Relaxed structures: Fd-3m Ge(100) on R-3m LaCuO2(01-12)

3 cells of Ge(100) on 2 of LaCuO2(01-12), with [011] along [2-1-10]; the film is strained by +0.9% and −4.2% in the plane and +1.5% along its normal. The learned potential PET-MAD placed the film on the substrate, for up to three pairs of terminations. DFT then relaxed up to 6 Å on each side of the interface, with the rest of the substrate held and the rest of the film rigid, and the same atoms of each slab alone.

The interface (Cu12Ge48H6La12O24), relaxed in r2SCAN+rVV10:
102
Lattice="3.8319 0 0 0 12.1079 0 0 0 56" pbc="T T F"
O 0.004 4.649 7.581
O 0.004 10.703 7.581
La 1.919 5.849 8.065
La 1.919 11.903 8.065
Cu 0.006 2.964 8.157
Cu 0.006 9.018 8.157
O 0.005 1.242 8.661
O 0.005 7.296 8.661
O 1.921 5.856 10.415
O 1.921 11.91 10.415
La 0 1.182 11.059
Cu 1.92 4.185 11.085
La 0 7.236 11.059
Cu 1.92 10.239 11.085
O 1.917 2.508 11.73
O 1.917 8.562 11.73
O 0 1.064 13.493
O 0 7.118 13.493
La 1.916 2.416 14.151
Cu 0 5.443 14.151
La 1.916 8.47 14.151
Cu 0 11.497 14.151
O 0 3.768 14.808
O 0 9.822 14.808
O 1.916 2.276 16.582
O 1.916 8.33 16.582
Cu 1.916 0.602 17.24
La 0 3.628 17.24
Cu 1.916 6.655 17.24
La 0 9.682 17.24
O 1.916 4.981 17.897
O 1.916 11.034 17.897
O 3.827 3.442 19.645
O 3.83 9.647 19.736
La 1.912 4.857 20.301
Cu 3.829 7.925 20.275
Cu 0 1.836 20.419
La 1.916 10.976 20.362
O 3.828 6.227 20.862
O 0.004 0.207 21.181
O 1.905 4.652 22.629
O 1.915 10.986 22.864
La 3.826 6.168 23.301
O 1.899 7.492 23.346
La 0.014 0.07 23.53
Cu 1.924 3.094 23.488
Cu 1.971 9.257 23.468
O 1.934 1.469 24.328
Ge 1.991 5.49 25.893
Ge 2.601 9.46 25.87
Ge 2.202 1.513 26.214
Ge 1.842 11.41 27.239
Ge 1.98 7.493 27.308
Ge 1.871 3.638 27.423
Ge 0.056 7.552 28.812
Ge 3.767 11.523 28.794
Ge 3.788 3.474 28.892
Ge 3.826 1.435 30.233
Ge 0.005 5.528 30.237
Ge 3.83 9.536 30.241
Ge 1.913 1.47 31.714
Ge 1.913 5.506 31.714
Ge 1.913 9.542 31.714
Ge 1.913 3.488 33.111
Ge 1.913 7.524 33.111
Ge 1.913 11.56 33.111
Ge 3.829 3.488 34.587
Ge 3.829 7.524 34.587
Ge 3.829 11.56 34.587
Ge 3.829 1.47 35.983
Ge 3.829 5.506 35.983
Ge 3.829 9.542 35.983
Ge 1.913 1.47 37.459
Ge 1.913 5.506 37.459
Ge 1.913 9.542 37.459
Ge 1.913 3.488 38.856
Ge 1.913 7.524 38.856
Ge 1.913 11.56 38.856
Ge 3.829 3.488 40.332
Ge 3.829 7.524 40.332
Ge 3.829 11.56 40.332
Ge 3.829 1.47 41.729
Ge 3.829 5.506 41.729
Ge 3.829 9.542 41.729
Ge 1.914 1.474 43.205
Ge 1.914 5.51 43.205
Ge 1.914 9.546 43.205
Ge 1.916 3.492 44.604
Ge 1.916 7.528 44.604
Ge 1.916 11.564 44.604
Ge 0 3.494 46.075
Ge 0 7.53 46.075
Ge 0 11.566 46.075
Ge 0.004 1.477 47.437
Ge 0.004 5.513 47.437
Ge 0.004 9.549 47.437
H 1.17 1.486 48.403
H 2.668 1.47 48.4
H 1.17 5.522 48.403
H 2.668 5.506 48.4
H 2.668 9.542 48.4
H 1.17 9.558 48.403

The strained slab of Fd-3m Ge(100) alone (Ge48H6), relaxed in r2SCAN+rVV10:
54
Lattice="3.8319 0 0 0 12.1079 0 0 0 35.84" pbc="T T F"
Ge 1.311 1.581 6.847
Ge 1.311 5.616 6.859
Ge 1.31 9.653 6.859
Ge 2.026 3.598 8.107
Ge 2.028 7.635 8.107
Ge 2.027 11.672 8.107
Ge 0.1 3.599 9.62
Ge 0.101 7.634 9.621
Ge 0.1 11.67 9.62
Ge 0.094 1.581 11.028
Ge 0.094 5.616 11.028
Ge 0.094 9.652 11.028
Ge 2.011 1.581 12.51
Ge 2.011 5.616 12.51
Ge 2.011 9.652 12.51
Ge 2.011 3.598 13.907
Ge 2.011 7.634 13.907
Ge 2.011 11.67 13.907
Ge 0.095 3.599 15.383
Ge 0.095 7.634 15.383
Ge 0.095 11.67 15.383
Ge 0.095 1.58 16.779
Ge 0.095 5.616 16.779
Ge 0.095 9.652 16.779
Ge 2.011 1.581 18.255
Ge 2.011 5.616 18.255
Ge 2.011 9.652 18.255
Ge 2.011 3.598 19.652
Ge 2.011 7.634 19.652
Ge 2.011 11.67 19.652
Ge 0.095 3.599 21.128
Ge 0.095 7.634 21.128
Ge 0.095 11.67 21.128
Ge 0.095 1.58 22.525
Ge 0.095 5.616 22.525
Ge 0.095 9.652 22.525
Ge 2.012 1.584 24.001
Ge 2.012 5.62 24.001
Ge 2.012 9.656 24.001
Ge 2.014 3.602 25.4
Ge 2.014 7.638 25.4
Ge 2.014 11.674 25.4
Ge 0.098 3.605 26.87
Ge 0.098 7.641 26.87
Ge 0.098 11.677 26.87
Ge 0.102 1.587 28.233
Ge 0.102 5.623 28.233
Ge 0.102 9.659 28.233
H 1.267 1.596 29.199
H 2.765 1.581 29.196
H 1.267 5.633 29.199
H 2.765 5.616 29.196
H 1.267 9.668 29.199
H 2.765 9.652 29.196
